Relaxed structures from a DFT study of interstitial C in HfZrO4 (P-1)

They can include metastable forms and reference structures, such as a clean host or a free molecule. Learned potentials proposed many of the starting structures, and made any amorphous part.

A periodic cell (CHf12O48Zr12, charge +2), relaxed in r2SCAN:
73
Lattice="-6.0065 5.1987 -5.2178 -6.0416 -5.2094 -5.2139 -3.3502 0.0228 10.493" pbc="T T T"
O -8.563 -0.868 -7.017
Zr -10.279 0.222 -6.728
Hf -7.424 -2.38 -6.319
Hf -7.345 2.763 -6.312
O -9.079 1.738 -6.022
O -10.93 -1.295 -5.334
O -6.292 -3.961 -5.095
O -11.394 1.267 -5.091
O -6.285 1.279 -5.09
O -8.166 -1.753 -4.419
O -8.113 3.459 -4.438
Hf -4.844 -2.889 -4.105
Hf -9.87 -2.816 -4.116
Hf -9.81 2.369 -4.125
Zr -12.055 -0.228 -3.688
Zr -6.951 -0.236 -3.706
O -8.636 0.881 -3.401
O -10.468 -1.366 -2.706
O -5.317 -1.366 -2.721
O -5.35 3.88 -2.73
O -5.885 -3.854 -2.493
O -10.947 1.357 -2.485
O -5.671 1.356 -2.512
O -2.477 -0.887 -1.889
O -7.627 -0.874 -1.783
O -7.651 4.304 -1.764
O -12.687 -0.776 -1.696
Zr -9.365 0.204 -1.487
Zr -4.263 0.144 -1.446
Zr -14.401 0.261 -1.415
Hf -6.492 -2.402 -1.064
Hf -6.442 2.802 -1.078
O -3.065 1.69 -0.868
O -8.202 -3.455 -0.779
O -8.154 1.71 -0.767
O -10.027 -1.261 -0.062
O -4.891 -1.285 -0.091
O -10.507 1.303 0.147
O -5.373 1.26 0.13
O -7.202 -1.746 0.819
O -7.185 3.446 0.841
O -12.335 -1.787 0.916
Hf -8.92 -2.755 1.121
Hf -8.867 2.323 1.14
Zr -0.964 -0.23 1.532
Zr -11.147 -0.19 1.582
Zr -6.015 -0.224 1.557
O -7.792 -4.325 1.847
O -7.744 0.829 1.844
O -2.66 0.879 1.812
O -12.88 0.968 1.85
O -4.407 -1.367 2.531
O -9.592 -1.352 2.554
O -9.424 3.826 2.586
O -10.057 -3.845 2.801
O -10.075 1.364 2.764
O -4.948 1.352 2.774
O -6.728 -0.941 3.421
Zr -3.35 0.231 3.736
Zr -8.422 0.195 3.819
Hf -5.513 -2.423 4.097
Hf -5.563 2.824 4.168
O -7.365 1.937 4.348
O -7.263 -3.398 4.548
O -9.244 -1.339 5.173
O -4.053 -1.301 5.203
O -9.137 3.956 5.167
O -4.455 1.285 5.393
C -7.189 -0.177 5.775
O -6.523 -1.318 5.996
Hf -8.109 2.549 6.287
O -6.906 0.697 6.709
Zr -4.794 -0.182 6.895

A periodic cell (CHf12O48Zr12, charge +4), relaxed in r2SCAN:
73
Lattice="-6.0065 5.1987 -5.2178 -6.0416 -5.2094 -5.2139 -3.3502 0.0228 10.493" pbc="T T T"
O -8.522 -0.732 -6.986
O -9.069 2.028 -6.795
Zr -10.393 0.017 -6.708
Hf -7.469 -2.357 -6.338
O -10.972 -1.325 -5.285
O -6.415 -3.941 -5.165
O -11.194 1.269 -5.152
O -6.251 1.319 -5.133
O -8.099 3.333 -4.483
O -8.081 -1.794 -4.386
Hf -5.099 -2.772 -4.24
Hf -9.836 -2.822 -4.102
Hf -9.872 2.471 -4.029
Zr -12.044 -0.236 -3.667
Zr -6.963 -0.151 -3.69
O -8.71 0.861 -3.506
O -10.468 -1.359 -2.703
O -5.369 -1.373 -2.72
O -5.315 3.839 -2.686
O -5.853 -3.9 -2.551
O -5.807 1.349 -2.5
O -10.97 1.382 -2.479
O -7.637 -0.855 -1.777
O -7.665 4.269 -1.806
O -12.71 -0.807 -1.704
O -2.304 -0.634 -1.614
Zr -9.368 0.19 -1.515
Zr -4.206 0.195 -1.487
Zr -14.426 0.278 -1.452
Hf -6.452 -2.373 -1.078
Hf -6.494 2.747 -1.051
O -3.156 1.869 -0.889
O -8.122 -3.509 -0.767
O -8.231 1.749 -0.786
O -9.971 -1.29 -0.083
O -4.833 -1.298 -0.097
O -10.537 1.248 0.134
O -5.38 1.252 0.143
O -7.147 -1.738 0.826
O -7.242 3.493 0.831
O -12.301 -1.742 0.936
Hf -8.864 -2.795 1.105
Hf -8.93 2.405 1.113
Zr -11 -0.296 1.52
Zr -0.991 -0.273 1.526
Zr -6.03 -0.18 1.566
O -2.683 0.818 1.787
O -7.76 0.878 1.837
O -12.864 0.973 1.827
O -7.697 -4.263 1.893
C -12.4 2.068 2.414
O -9.546 -1.33 2.541
O -4.448 -1.353 2.569
O -9.445 3.911 2.588
O -10.036 -3.785 2.745
O -10.054 1.425 2.734
O -4.925 1.361 2.785
O -6.731 -0.862 3.578
Zr -3.359 0.23 3.767
Zr -8.439 0.264 3.752
Hf -5.552 -2.446 4.123
Hf -5.544 2.819 4.178
Hf -10.458 2.961 4.202
O -7.287 1.813 4.462
O -7.331 -3.331 4.607
O -4.208 -1.284 5.241
O -9.195 -1.224 5.152
O -9.027 4.001 5.234
O -4.418 1.316 5.384
Hf -7.993 2.377 6.378
O -6.207 -2.136 6.851
Zr -5.033 -0.057 6.903
O -6.891 0.734 6.983

A periodic cell (CHf12O48Zr12), relaxed in r2SCAN:
73
Lattice="-6.0065 5.1987 -5.2178 -6.0416 -5.2094 -5.2139 -3.3502 0.0228 10.493" pbc="T T T"
O -8.56 -0.826 -7.038
Zr -10.312 0.193 -6.701
Hf -7.399 -2.378 -6.35
Hf -7.393 2.781 -6.317
O -9.131 1.739 -6.048
O -10.933 -1.261 -5.315
O -6.307 -3.875 -5.109
O -6.296 1.248 -5.113
O -11.423 1.284 -5.071
O -8.133 -1.709 -4.429
O -8.153 3.473 -4.411
Hf -9.847 -2.79 -4.103
Hf -4.825 -2.684 -4.105
Hf -9.85 2.404 -4.118
Zr -6.975 -0.186 -3.692
Zr -12.08 -0.211 -3.645
O -8.68 0.899 -3.41
O -10.477 -1.324 -2.702
O -5.383 -1.315 -2.695
O -5.302 3.88 -2.736
O -5.842 -3.816 -2.488
O -5.843 1.383 -2.483
O -10.966 1.394 -2.436
O -12.846 -1.016 -1.838
O -7.678 -0.875 -1.777
O -2.535 -0.871 -1.769
O -7.622 4.341 -1.813
Zr -9.39 0.24 -1.471
Zr -4.253 0.243 -1.491
Zr -14.518 0.132 -1.384
Hf -6.469 2.835 -1.078
Hf -6.5 -2.365 -1.043
O -8.148 1.743 -0.772
O -3.08 1.78 -0.813
O -8.176 -3.473 -0.729
O -10.036 -1.262 -0.095
O -4.926 -1.263 -0.087
C -12.976 0.436 0.244
O -5.376 1.304 0.154
O -10.418 1.355 0.162
O -7.248 -1.698 0.832
O -7.232 3.535 0.778
O -12.27 -1.938 0.968
Hf -8.902 2.413 1.147
Hf -8.957 -2.82 1.175
Zr -11.184 -0.196 1.486
Zr -0.901 -0.215 1.495
Zr -6.038 -0.209 1.557
O -12.95 0.937 1.721
O -2.616 0.925 1.809
O -7.746 -4.246 1.948
O -7.732 0.922 1.861
O -4.43 -1.319 2.527
O -9.557 -1.363 2.552
O -9.588 3.85 2.559
O -10.129 -3.845 2.789
O -10.078 1.359 2.765
O -4.927 1.378 2.776
O -6.777 -0.923 3.463
Zr -8.509 0.234 3.741
Zr -3.325 0.268 3.73
Hf -5.477 -2.302 4.184
Hf -5.579 2.812 4.205
O -7.298 1.713 4.484
O -7.099 -3.568 4.631
O -9.153 -1.263 5.159
O -3.986 -1.231 5.153
O -9.226 3.859 5.176
O -4.455 1.281 5.383
O -6.362 -1.702 6.072
Hf -8.035 2.394 6.366
Zr -5.155 -0.188 6.807
O -6.926 0.831 7.078

A periodic cell (CHf12O48Zr12, charge +1, atomic moments summing to 0.7 μB), relaxed in r2SCAN:
73
Lattice="-6.0065 5.1987 -5.2178 -6.0416 -5.2094 -5.2139 -3.3502 0.0228 10.493" pbc="T T T"
O -8.489 -0.87 -7.032
Zr -10.27 0.165 -6.67
Hf -7.348 -2.415 -6.287
Hf -7.386 2.838 -6.3
O -9.097 1.728 -6.07
O -10.904 -1.274 -5.291
O -6.285 -3.914 -5.055
O -11.391 1.276 -5.062
O -6.286 1.258 -5.082
O -8.115 -1.738 -4.397
O -8.142 3.468 -4.395
Hf -9.819 -2.814 -4.099
Hf -4.808 2.337 -4.089
Hf -9.843 2.404 -4.101
Zr -12.033 -0.219 -3.651
Zr -6.973 -0.222 -3.665
O -8.684 0.885 -3.39
O -10.433 -1.352 -2.669
O -5.355 -1.319 -2.701
O -5.331 3.841 -2.687
O -5.749 -3.833 -2.466
O -5.859 1.355 -2.469
O -10.975 1.359 -2.409
O -12.783 -1.012 -1.837
O -2.529 -0.844 -1.769
O -7.626 4.34 -1.772
O -7.663 -0.884 -1.745
Zr -9.374 0.244 -1.457
Zr -4.245 0.245 -1.483
Zr -14.385 0.2 -1.342
Hf -6.463 -2.385 -1.043
Hf -6.468 2.828 -1.05
O -8.167 1.753 -0.761
O -3.045 1.759 -0.78
O -8.176 -3.473 -0.728
O -4.908 -1.268 -0.087
O -10.08 -1.264 -0.016
O -10.45 1.34 0.195
O -5.364 1.295 0.154
C -13.048 -0.167 0.536
O -7.197 3.507 0.803
O -7.21 -1.724 0.871
O -12.575 -1.45 0.883
Hf -8.897 2.467 1.145
Hf -8.895 -2.851 1.186
Zr -0.911 -0.212 1.53
Zr -10.922 -0.153 1.643
Zr -6.03 -0.201 1.561
O -12.957 0.681 1.656
O -2.615 0.899 1.84
O -7.737 -4.329 1.893
O -7.753 0.923 1.875
O -4.444 -1.348 2.536
O -9.479 -1.345 2.587
O -9.569 3.871 2.574
O -10.076 -3.826 2.805
O -10.043 1.378 2.806
O -4.916 1.381 2.771
O -6.674 -0.758 3.533
Zr -3.333 0.234 3.76
Zr -8.412 0.268 3.81
Hf -5.515 2.798 4.148
Hf -5.58 -2.352 4.205
O -7.388 -3.222 4.388
O -7.253 1.779 4.564
O -9.141 -1.241 5.205
O -4.003 -1.222 5.177
O -9.22 3.883 5.19
O -4.481 1.337 5.408
O -6.301 -1.766 6.169
Hf -8.104 -2.685 6.338
Zr -5.116 -0.168 6.83
O -6.855 0.972 7.103

A periodic cell (CHf12O48Zr12, charge +3, atomic moments summing to 0.8 μB), relaxed in r2SCAN:
73
Lattice="-6.0065 5.1987 -5.2178 -6.0416 -5.2094 -5.2139 -3.3502 0.0228 10.493" pbc="T T T"
O -8.513 -0.753 -6.972
O -9.079 2.02 -6.809
Zr -10.368 0.05 -6.728
Hf -7.436 -2.371 -6.323
O -10.958 -1.308 -5.292
O -6.401 -3.95 -5.15
O -11.197 1.273 -5.137
O -6.258 1.319 -5.128
O -8.105 3.344 -4.488
O -8.083 -1.788 -4.379
Hf -5.029 -2.768 -4.19
Hf -9.832 -2.819 -4.099
Hf -9.872 2.482 -4.024
Zr -12.042 -0.231 -3.659
Zr -6.958 -0.158 -3.689
O -8.712 0.87 -3.496
O -10.465 -1.356 -2.697
O -5.388 -1.332 -2.701
O -5.306 3.856 -2.69
O -5.872 -3.89 -2.526
O -10.975 1.387 -2.464
O -5.811 1.369 -2.5
O -7.647 -0.856 -1.766
O -7.659 4.275 -1.801
O -12.714 -0.81 -1.699
O -2.331 -0.653 -1.639
Zr -9.367 0.198 -1.505
Zr -4.213 0.205 -1.493
Zr -14.443 0.271 -1.446
Hf -6.454 -2.372 -1.076
Hf -6.483 2.765 -1.052
O -3.139 1.859 -0.87
O -8.133 -3.497 -0.767
O -8.211 1.748 -0.779
O -9.974 -1.291 -0.076
O -4.846 -1.286 -0.087
O -10.505 1.246 0.136
O -5.376 1.261 0.145
O -7.151 -1.745 0.84
O -7.223 3.484 0.841
O -12.297 -1.748 0.93
Hf -8.877 -2.803 1.116
Hf -8.924 2.402 1.124
Zr -11.012 -0.273 1.536
Zr -0.972 -0.263 1.518
Zr -6.024 -0.182 1.574
O -2.678 0.819 1.784
O -12.855 0.899 1.767
O -7.744 0.873 1.836
O -7.712 -4.284 1.876
C -12.586 2.115 2.363
O -4.446 -1.354 2.575
O -9.541 -1.345 2.555
O -9.453 3.897 2.584
O -10.048 -3.803 2.748
O -10.022 1.399 2.74
O -4.922 1.365 2.783
O -6.713 -0.852 3.593
Zr -3.353 0.23 3.764
Zr -8.44 0.256 3.763
Hf -5.558 -2.452 4.16
Hf -5.543 2.822 4.185
Hf -10.506 2.924 4.162
O -7.287 1.813 4.464
O -7.342 -3.337 4.563
O -4.16 -1.273 5.221
O -9.187 -1.216 5.165
O -9.048 3.986 5.22
O -4.428 1.309 5.385
Hf -7.998 2.396 6.374
O -6.141 -2.138 6.725
Zr -5.055 -0.094 6.894
O -6.895 0.76 6.989

A periodic cell (CHf12O48Zr12, charge +4), relaxed in r2SCAN:
73
Lattice="-6.0065 5.1987 -5.2178 -6.0416 -5.2094 -5.2139 -3.3502 0.0228 10.493" pbc="T T T"
O -8.523 -0.83 -7.008
Zr -10.277 0.203 -6.729
Hf -7.394 -2.367 -6.292
Hf -7.423 2.85 -6.303
O -9.133 1.792 -6.052
O -10.927 -1.288 -5.346
O -6.297 -3.921 -5.098
O -11.395 1.269 -5.073
O -6.375 1.324 -5.144
O -8.11 -1.755 -4.408
O -8.176 3.511 -4.45
Hf -4.858 -2.9 -4.068
Hf -9.833 -2.785 -4.137
Hf -9.833 2.37 -4.115
Zr -12.053 -0.229 -3.683
Zr -6.921 -0.218 -3.678
O -8.618 0.892 -3.41
O -10.461 -1.39 -2.706
O -5.299 -1.391 -2.689
O -5.372 3.864 -2.737
O -5.61 1.336 -2.579
O -5.897 -3.866 -2.473
O -10.911 1.317 -2.486
O -2.462 -0.768 -1.91
O -7.592 -0.873 -1.76
O -7.69 4.284 -1.776
O -12.655 -0.74 -1.65
Zr -4.258 0.143 -1.462
Zr -9.339 0.152 -1.498
Zr -14.383 0.269 -1.41
Hf -6.439 2.815 -1.107
Hf -6.472 -2.418 -1.035
O -3.057 1.737 -0.896
O -8.199 -3.438 -0.764
O -8.132 1.686 -0.76
O -10.049 -1.289 -0.057
O -4.89 -1.252 -0.082
O -10.489 1.269 0.121
O -5.358 1.274 0.089
O -7.148 3.411 0.844
O -12.331 -1.899 0.938
O -7.163 -1.742 0.926
Hf -8.898 -2.738 1.121
Hf -8.84 2.349 1.105
Zr -11.207 -0.245 1.542
Zr -0.971 -0.211 1.542
Zr -5.981 -0.118 1.467
O -7.818 -4.377 1.822
O -12.942 0.871 1.774
O -2.695 0.88 1.821
O -7.768 0.772 1.892
O -4.648 -1.357 2.587
O -9.574 -1.297 2.567
O -9.405 3.843 2.606
O -10.162 1.433 2.702
O -10.027 -3.793 2.795
O -5.002 1.333 2.759
Zr -3.359 0.244 3.743
Zr -8.721 0.358 3.731
Hf -5.448 -2.563 4.165
Hf -5.598 2.79 4.153
O -6.724 -0.578 4.25
O -7.477 1.979 4.279
O -7.3 -3.297 4.457
O -3.993 -1.315 5.21
O -9.146 -1.213 5.202
O -9.17 3.985 5.188
O -4.45 1.278 5.376
C -6.787 -0.556 5.532
O -6.346 -1.653 6.13
Hf -8.135 2.535 6.233
O -7.012 0.446 6.297
Zr -4.715 -0.14 6.912

A periodic cell (CHf12O48Zr12, charge +2), relaxed in r2SCAN:
73
Lattice="-6.0065 5.1987 -5.2178 -6.0416 -5.2094 -5.2139 -3.3502 0.0228 10.493" pbc="T T T"
O -8.562 -0.846 -7.101
Zr -10.327 0.156 -6.675
Hf -7.454 -2.378 -6.36
Hf -7.416 2.765 -6.409
O -9.092 1.647 -5.985
O -10.938 -1.293 -5.316
O -6.4 -3.971 -5.167
O -11.425 1.251 -5.112
O -6.245 1.264 -5.139
O -8.103 -1.756 -4.434
O -8.111 3.391 -4.445
Hf -5.025 -2.812 -4.243
Hf -9.835 -2.83 -4.119
Hf -9.835 2.368 -4.145
Zr -12.065 -0.247 -3.681
Zr -6.943 -0.177 -3.714
O -8.67 0.856 -3.413
O -5.362 -1.372 -2.757
O -10.468 -1.371 -2.709
O -5.301 3.862 -2.74
O -5.802 -3.894 -2.564
O -10.968 1.341 -2.492
O -5.828 1.365 -2.521
O -12.765 -0.875 -1.76
O -7.634 -0.876 -1.786
O -7.646 4.286 -1.81
O -2.424 -0.688 -1.687
Zr -14.503 0.18 -1.473
Zr -9.35 0.201 -1.508
Zr -4.24 0.215 -1.525
Hf -6.467 -2.395 -1.098
Hf -6.464 2.789 -1.088
O -3.127 1.826 -0.866
O -8.166 -3.494 -0.804
O -8.195 1.741 -0.786
O -9.987 -1.29 -0.091
O -4.884 -1.299 -0.138
O -10.517 1.266 0.144
O -5.371 1.264 0.122
O -12.363 -1.661 0.837
O -7.185 -1.744 0.805
O -7.222 3.47 0.803
Hf -8.875 -2.822 1.09
Hf -8.902 2.378 1.118
Zr -11.018 -0.294 1.526
Zr -0.962 -0.305 1.478
Zr -5.996 -0.221 1.529
O -7.762 -4.324 1.85
O -2.648 0.847 1.773
O -7.701 0.877 1.823
O -12.7 1.292 1.935
C -12.013 2.427 2.147
O -9.553 -1.382 2.514
O -4.439 -1.38 2.506
O -9.538 3.857 2.506
O -10.072 -3.826 2.745
O -9.959 1.28 2.74
O -4.926 1.344 2.752
O -6.731 -0.923 3.519
Zr -3.356 0.206 3.716
Zr -8.417 0.246 3.751
Hf -5.551 -2.461 4.088
Hf -5.543 2.825 4.15
O -7.252 1.764 4.451
O -7.324 -3.465 4.558
O -9.171 -1.276 5.121
O -9.119 3.923 5.137
O -4.155 -1.273 5.15
O -4.442 1.318 5.36
Hf -8.051 2.42 6.321
O -6.304 -1.911 6.421
Zr -5.057 -0.057 6.836
O -6.885 0.834 6.985

A periodic cell (CHf12O48Zr12, charge +1, atomic moments summing to 0.7 μB), relaxed in r2SCAN:
73
Lattice="-6.0065 5.1987 -5.2178 -6.0416 -5.2094 -5.2139 -3.3502 0.0228 10.493" pbc="T T T"
O -8.528 -0.899 -7.023
Zr -10.275 0.159 -6.731
Hf -7.352 -2.41 -6.325
Hf -7.335 2.722 -6.35
O -9.107 1.715 -5.983
O -10.928 -1.315 -5.346
O -6.252 -3.932 -5.119
O -11.477 1.236 -5.125
O -6.248 1.229 -5.128
O -8.118 -1.706 -4.428
Hf -9.853 -2.817 -4.166
Hf -10.048 2.397 -4.175
O -8.059 3.24 -4.216
Zr -12.111 -0.308 -3.742
Zr -6.795 -0.309 -3.726
O -8.43 1.12 -3.406
C -7.91 2.415 -3.08
O -5.306 3.824 -2.763
O -5.299 -1.411 -2.734
O -10.452 -1.342 -2.742
O -5.842 -3.863 -2.524
O -10.907 1.33 -2.523
O -5.713 1.251 -2.508
O -7.659 -0.889 -1.859
O -12.788 -0.922 -1.804
O -2.47 -0.92 -1.733
O -7.523 4.536 -1.686
Zr -14.51 0.189 -1.485
Zr -9.412 0.156 -1.469
Zr -4.189 0.213 -1.502
Hf -6.577 2.754 -1.208
Hf -6.525 -2.396 -1.108
O -8.264 -3.394 -0.838
O -3.019 1.741 -0.821
O -8.173 1.575 -0.702
O -10.049 -1.296 -0.095
O -4.92 -1.305 -0.121
O -10.529 1.25 0.125
O -5.356 1.257 0.098
O -12.366 -1.748 0.827
O -7.225 -1.74 0.8
O -7.239 3.412 0.769
Hf -8.941 -2.83 1.105
Hf -8.947 2.357 1.1
Zr -11.177 -0.246 1.549
Zr -6.059 -0.18 1.516
Zr -0.838 -0.131 1.546
O -2.653 0.803 1.718
O -7.792 -4.355 1.792
O -12.891 0.855 1.847
O -7.769 0.88 1.858
O -9.58 -1.371 2.519
O -4.497 -1.335 2.478
O -9.552 3.818 2.518
O -4.934 1.376 2.716
O -10.072 -3.865 2.768
O -10.088 1.338 2.755
O -6.756 -0.887 3.453
Zr -8.465 0.204 3.736
Zr -3.342 0.218 3.701
Hf -5.578 -2.394 4.142
Hf -5.575 2.794 4.144
O -7.28 -3.496 4.43
O -7.288 1.731 4.452
O -9.104 -1.303 5.145
O -3.989 -1.304 5.089
O -9.207 3.917 5.154
O -4.475 1.257 5.353
O -6.293 -1.758 6.055
Hf -7.999 -2.832 6.328
Hf -8.019 2.371 6.351
Zr -5.11 -0.227 6.768
O -6.814 0.864 7.054

A periodic cell (CHf12O48Zr12), relaxed in r2SCAN:
73
Lattice="-6.0065 5.1987 -5.2178 -6.0416 -5.2094 -5.2139 -3.3502 0.0228 10.493" pbc="T T T"
O -8.496 -0.865 -7.014
Zr -10.259 0.172 -6.691
Hf -7.339 -2.404 -6.299
Hf -7.376 2.837 -6.304
O -9.104 1.743 -6.067
O -10.901 -1.27 -5.297
O -11.388 1.281 -5.061
O -6.303 1.257 -5.086
O -6.285 -3.914 -5.049
O -8.115 -1.737 -4.392
O -8.142 3.468 -4.392
Hf -9.821 -2.807 -4.098
Hf -4.804 2.335 -4.092
Hf -9.838 2.403 -4.099
Zr -12.039 -0.217 -3.66
Zr -6.966 -0.227 -3.661
O -8.684 0.883 -3.389
O -10.445 -1.339 -2.672
O -5.352 -1.333 -2.691
O -5.347 3.835 -2.686
O -5.791 -3.836 -2.454
O -5.857 1.346 -2.463
O -10.984 1.357 -2.405
O -12.832 -1.089 -1.9
O -2.529 -0.845 -1.761
O -7.639 4.336 -1.782
O -7.667 -0.889 -1.748
Zr -4.244 0.245 -1.478
Zr -9.381 0.247 -1.446
Zr -14.344 0.187 -1.318
Hf -6.466 2.833 -1.059
Hf -6.467 -2.382 -1.033
O -8.142 1.743 -0.764
O -3.044 1.761 -0.78
O -8.173 -3.478 -0.718
O -4.907 -1.264 -0.078
O -10.047 -1.272 -0.042
O -5.36 1.302 0.163
O -10.398 1.393 0.182
C -12.83 -0.167 0.442
O -7.208 3.536 0.766
O -7.211 -1.717 0.875
O -12.584 -1.546 0.901
Hf -8.914 -2.832 1.203
Hf -8.888 2.469 1.155
Zr -0.909 -0.212 1.53
Zr -6.027 -0.2 1.571
Zr -11.013 -0.118 1.583
O -12.999 0.687 1.687
O -2.623 0.901 1.836
O -7.728 -4.31 1.911
O -7.737 0.935 1.877
O -4.442 -1.349 2.542
O -9.485 -1.356 2.593
O -9.574 3.881 2.573
O -10.086 -3.831 2.807
O -10.036 1.402 2.803
O -4.915 1.39 2.787
O -6.683 -0.765 3.526
Zr -3.334 0.244 3.764
Zr -8.449 0.256 3.795
Hf -5.582 -2.352 4.215
Hf -5.534 2.81 4.174
O -7.398 -3.212 4.4
O -7.262 1.746 4.562
O -9.143 -1.242 5.216
O -4.006 -1.201 5.179
O -9.215 3.89 5.194
O -4.483 1.341 5.417
O -6.299 -1.767 6.17
Hf -8.094 -2.716 6.355
Zr -5.114 -0.163 6.838
O -6.866 0.951 7.109

A periodic cell (CHf12O48Zr12), relaxed in r2SCAN:
73
Lattice="-6.0065 5.1987 -5.2178 -6.0416 -5.2094 -5.2139 -3.3502 0.0228 10.493" pbc="T T T"
O -8.556 -0.921 -7.014
Zr -10.264 0.216 -6.712
Hf -7.404 -2.457 -6.305
Hf -7.37 2.828 -6.349
O -9.077 1.73 -6.019
O -10.934 -1.286 -5.303
O -6.295 -3.986 -5.108
O -11.388 1.277 -5.07
O -6.224 1.28 -5.109
O -8.153 -1.738 -4.39
O -8.106 3.475 -4.428
Hf -9.84 -2.823 -4.095
Hf -9.825 2.397 -4.11
Hf -4.748 2.438 -4.071
Zr -12.05 -0.232 -3.667
Zr -6.916 -0.239 -3.708
O -8.63 0.9 -3.406
O -10.431 -1.328 -2.687
O -5.319 -1.347 -2.737
O -5.34 3.84 -2.702
O -5.846 -3.842 -2.475
O -10.948 1.355 -2.455
O -5.856 1.359 -2.471
O -12.782 -0.937 -1.762
O -7.622 -0.868 -1.772
O -2.548 -0.873 -1.823
O -7.633 4.325 -1.766
Zr -14.528 0.197 -1.483
Zr -4.264 0.22 -1.489
Zr -9.335 0.255 -1.487
Hf -6.466 -2.389 -1.064
Hf -11.464 -2.308 -1.055
Hf -6.474 2.821 -1.042
O -8.162 -3.464 -0.765
O -8.179 1.755 -0.752
O -3.058 1.697 -0.73
O -4.903 -1.277 -0.091
O -9.989 -1.24 -0.062
O -10.498 1.27 0.146
O -5.391 1.281 0.148
O -12.385 -1.729 0.791
O -7.215 3.47 0.845
O -7.209 -1.725 0.855
Hf -8.915 -2.828 1.152
Hf -8.957 2.401 1.157
Zr -6.038 -0.194 1.546
Zr -0.922 -0.219 1.526
Zr -11.197 -0.22 1.561
O -7.751 -4.329 1.843
O -12.955 0.801 1.833
O -2.624 0.882 1.831
O -7.78 0.891 1.869
O -9.61 -1.377 2.542
O -4.457 -1.342 2.519
O -9.555 3.853 2.543
O -10.079 -3.859 2.771
O -10.149 1.372 2.759
O -4.917 1.389 2.76
O -6.733 -0.847 3.497
Zr -8.598 0.121 3.747
Zr -3.35 0.227 3.749
Hf -5.568 -2.421 4.203
O -7.327 -3.455 4.437
O -7.029 1.553 4.482
C -6.854 0.3 5.033
O -4.009 -1.268 5.128
O -9.236 -1.363 5.164
O -9.112 3.902 5.151
O -4.395 1.353 5.37
O -6.257 -1.935 6.163
Hf -8.06 -2.82 6.357
Zr -5.26 -0.171 6.689
O -6.843 1.072 7.196
